Relaxed point defects in Ti4NC3 (I4/mmm)

Each is one defect in a periodic cell, named by the atoms that it adds and removes. Nearby atoms may have rearranged, and its site needn't be the most stable one. Unless it was free, the lattice is the bulk crystal's, which may come from another functional.

Cu in place of one Ti atom (C30CuN10Ti39, net moment 0.9 μB), relaxed in r2SCAN:
80
Lattice="-8.6019 4.3009 0 -4.3009 -8.6019 0 4.3009 0 8.6041" pbc="T T T"
Cu -4.301 -6.451 0
Ti -8.603 -6.442 0.004
C -6.459 -6.448 0
Ti -10.796 -4.307 0
N -8.602 -4.301 0
Ti -6.407 -4.295 0
N -4.302 -4.152 0
C -10.745 -2.154 0
C -2.15 -2.15 0
C -6.461 -2.14 0
Ti -4.291 -2.116 0
N -8.604 -0.019 0
Ti -6.451 0 0
N -4.298 0.019 0
Ti -2.107 0.005 0.001
Ti -8.612 2.116 0
C -6.442 2.14 0
N -8.601 4.152 0
Ti -2.174 -6.454 2.12
Ti -6.428 -6.448 2.127
C -10.763 -4.3 2.143
Ti -8.602 -4.302 2.137
C -6.441 -4.302 2.144
Ti -4.301 -4.296 2.135
C -2.161 -4.306 2.145
Ti -8.608 -0.011 2.148
C -2.139 0.006 2.145
Ti 0.001 -0.003 2.134
C -4.299 2.153 2.15
C -4.301 -6.451 2.165
C -8.604 -2.154 2.155
Ti -2.15 -2.15 2.155
Ti -6.446 -2.145 2.151
C -4.3 -2.137 2.158
C -6.452 0 2.154
Ti -4.295 0.011 2.151
C -8.603 2.137 2.157
Ti -6.457 2.144 2.155
Ti -2.149 -8.593 4.3
N -2.15 -6.451 4.302
N -6.45 -6.45 4.303
Ti -4.296 -6.447 4.306
C -8.602 -4.303 4.3
Ti -6.451 -4.301 4.302
C -4.301 -4.299 4.304
Ti -2.152 -4.31 4.304
C -0.003 -4.303 4.304
Ti -8.607 -2.155 4.298
N -6.453 -2.152 4.301
Ti -4.301 -2.152 4.305
N -2.151 -2.151 4.302
Ti 0 -2.15 4.302
Ti -6.456 -0.008 4.304
C -4.301 0 4.302
Ti -2.146 0.008 4.3
C 0.003 0.003 4.3
N -6.451 2.151 4.302
Ti -4.301 2.152 4.299
C -4.299 -6.448 6.449
C -8.602 -2.151 6.44
Ti -2.145 -2.144 6.449
C 0.001 -2.137 6.447
C -4.301 2.137 6.446
Ti -6.452 2.15 6.449
Ti -2.127 -6.449 6.484
Ti -8.602 -4.306 6.47
C -6.462 -4.3 6.46
Ti -4.301 -4.3 6.468
C -2.14 -4.302 6.461
Ti -0.001 -4.298 6.47
Ti -6.475 -2.154 6.477
C -4.302 -2.153 6.454
C -6.463 -0.006 6.459
Ti -4.307 -0.011 6.454
C -2.15 0 6.451
Ti 0.006 0.011 6.456
C 2.161 0.005 6.459
Ti -2.156 2.145 6.454
Ti 2.107 -4.306 8.603
Ti -4.3 -2.16 8.6

Cu in place of one C atom (C29CuN10Ti40), relaxed in r2SCAN:
80
Lattice="-8.6019 4.3009 0 -4.3009 -8.6019 0 4.3009 0 8.6041" pbc="T T T"
Ti -8.603 -6.423 0.013
C -6.453 -6.445 0
N -8.6 -4.301 0
N -4.301 -4.301 0
Ti -8.602 -2.15 0
C -6.454 -2.154 0
Ti -4.3 -2.188 0.011
C -2.149 -2.157 0
C -10.749 -2.146 0
Ti -10.744 -0.001 0.002
N -8.604 0 0
Ti -6.477 -0.002 0.011
N -4.301 0.001 0.028
Ti -2.15 0 0
C -6.451 2.15 0
Ti 0.004 0.003 1.939
Ti -8.586 -4.297 2.125
C -6.453 -4.297 2.147
Ti -4.302 -4.286 2.123
C -2.15 -4.302 2.145
Ti -6.453 -2.153 2.137
C -4.305 -2.154 2.149
C -8.599 -2.149 2.147
Ti -8.601 -0.017 2.125
C -6.451 -0.004 2.148
Ti -4.318 -0.003 2.122
C -4.301 2.152 2.147
Ti -6.444 -6.457 2.154
C -4.301 -6.453 2.154
Ti -2.158 -6.458 2.153
C -10.755 -4.299 2.154
Ti -2.139 -2.146 2.153
C 0.001 -2.148 2.154
C -2.145 -0.001 2.156
Ti -6.46 2.16 2.153
N -6.457 -6.444 4.301
N -2.143 -6.445 4.303
Ti -4.31 -6.262 4.301
Ti -10.564 -4.291 4.304
C -8.577 -4.303 4.3
Ti -6.458 -4.277 4.305
C -4.298 -4.276 4.302
Ti -2.15 -4.301 4.302
Ti 0.009 -2.34 4.303
N -6.451 -2.15 4.302
Ti -4.323 -2.158 4.299
N -2.158 -2.157 4.301
Ti -8.58 -2.143 4.305
C -8.605 -0.025 4.302
Ti -6.444 -0.024 4.299
C -4.325 0.002 4.304
Ti -2.339 -0.01 4.3
Cu 0 0 4.302
N -6.446 2.143 4.303
Ti -4.301 2.15 4.302
C 2.145 0.001 6.448
C -4.302 -6.454 6.45
Ti -2.162 -6.456 6.451
C 0.004 -6.447 6.455
Ti -8.585 -4.298 6.482
C -6.452 -4.297 6.456
Ti -4.302 -4.284 6.479
C -2.151 -4.3 6.459
Ti 0.001 -4.316 6.482
C -4.304 -2.152 6.457
Ti -6.449 -2.148 6.467
Ti -2.143 -2.144 6.451
C 0 -2.148 6.45
Ti 2.143 -2.145 6.451
C -6.449 -0.004 6.457
Ti -4.316 -0.004 6.479
C -2.147 -0.002 6.451
C -4.301 2.149 6.457
Ti -2.142 2.141 6.452
Ti -0.004 -0.003 6.665
Ti -0.001 -6.414 8.593
N -8.602 -4.302 8.576
Ti -6.425 -4.299 8.593
Ti -2.159 -4.3 8.602
Ti -4.299 2.122 8.591

Cu in place of one N atom (C30CuN9Ti40), relaxed in r2SCAN:
80
Lattice="-8.6019 4.3009 0 -4.3009 -8.6019 0 4.3009 0 8.6041" pbc="T T T"
C -6.452 -6.448 0
Ti -6.47 -4.282 0.001
N -4.3 -4.27 0
Ti -2.15 -4.301 0
C -6.451 -2.15 0
C -2.153 -2.154 0.001
Ti -8.585 -2.129 0.001
N -8.602 -0.031 0
N -4.331 -0.001 0.002
Ti -2.368 -0.008 0.001
Cu 0 0 0
Ti -8.595 1.93 0.002
C -6.45 2.148 0
Ti -4.301 2.15 0
Ti -6.443 -6.461 2.144
Ti -2.163 -6.457 2.144
Ti -2.142 -2.144 2.146
Ti -6.459 2.158 2.143
C -4.302 -6.447 2.157
C -10.75 -4.3 2.153
Ti -8.583 -4.297 2.165
C -6.451 -4.298 2.155
Ti -4.301 -4.283 2.181
C -2.151 -4.3 2.158
C -4.303 -2.151 2.159
C 0 -2.155 2.158
C -8.599 -2.148 2.155
Ti -6.45 -2.149 2.158
Ti -8.6 -0.016 2.183
C -6.45 -0.004 2.158
Ti -4.318 -0.005 2.18
C -2.154 -0.002 2.157
C -4.301 2.149 2.156
Ti -0.004 -0.002 2.337
Ti -4.303 -6.431 4.319
N -2.151 -6.445 4.302
C -8.599 -4.302 4.275
Ti -6.432 -4.299 4.286
C -4.297 -4.299 4.302
Ti -2.155 -4.301 4.301
C 0 -4.301 4.302
Ti -4.301 -2.15 4.302
N -2.153 -2.154 4.306
Ti 0.002 -2.175 4.317
Ti -8.604 -2.126 4.287
N -6.448 -2.147 4.298
Ti -6.447 0 4.303
C -4.305 -0.002 4.302
Ti -2.17 -0.002 4.318
C -0.002 0.001 4.33
Ti 2.15 0 4.302
N -6.451 2.144 4.302
Ti -4.299 2.13 4.285
N -2.15 2.15 4.302
Ti -8.598 -4.299 6.267
C -4.301 -6.45 6.448
C -6.447 -4.299 6.447
Ti -4.284 -4.296 6.424
C -2.151 -4.297 6.446
Ti -0.002 -4.285 6.421
Ti -2.151 -2.152 6.447
C -0.003 -2.152 6.449
C -8.602 -2.146 6.446
C -4.298 -2.15 6.445
C -6.451 0 6.446
Ti -4.301 -0.018 6.423
C -2.151 -0.003 6.449
Ti -0.019 -0.004 6.439
C -4.3 2.146 6.447
Ti -2.143 -6.459 6.461
Ti -6.46 -2.157 6.458
C 2.148 -0.001 6.451
Ti -6.439 2.157 6.46
Ti -2.158 2.16 6.46
Ti -0.007 -6.231 8.602
Ti -6.234 -4.293 8.603
N -4.271 -4.3 8.602
Ti -0.017 -2.172 8.603
C -6.449 -2.147 8.603
Ti -2.132 -0.019 8.603
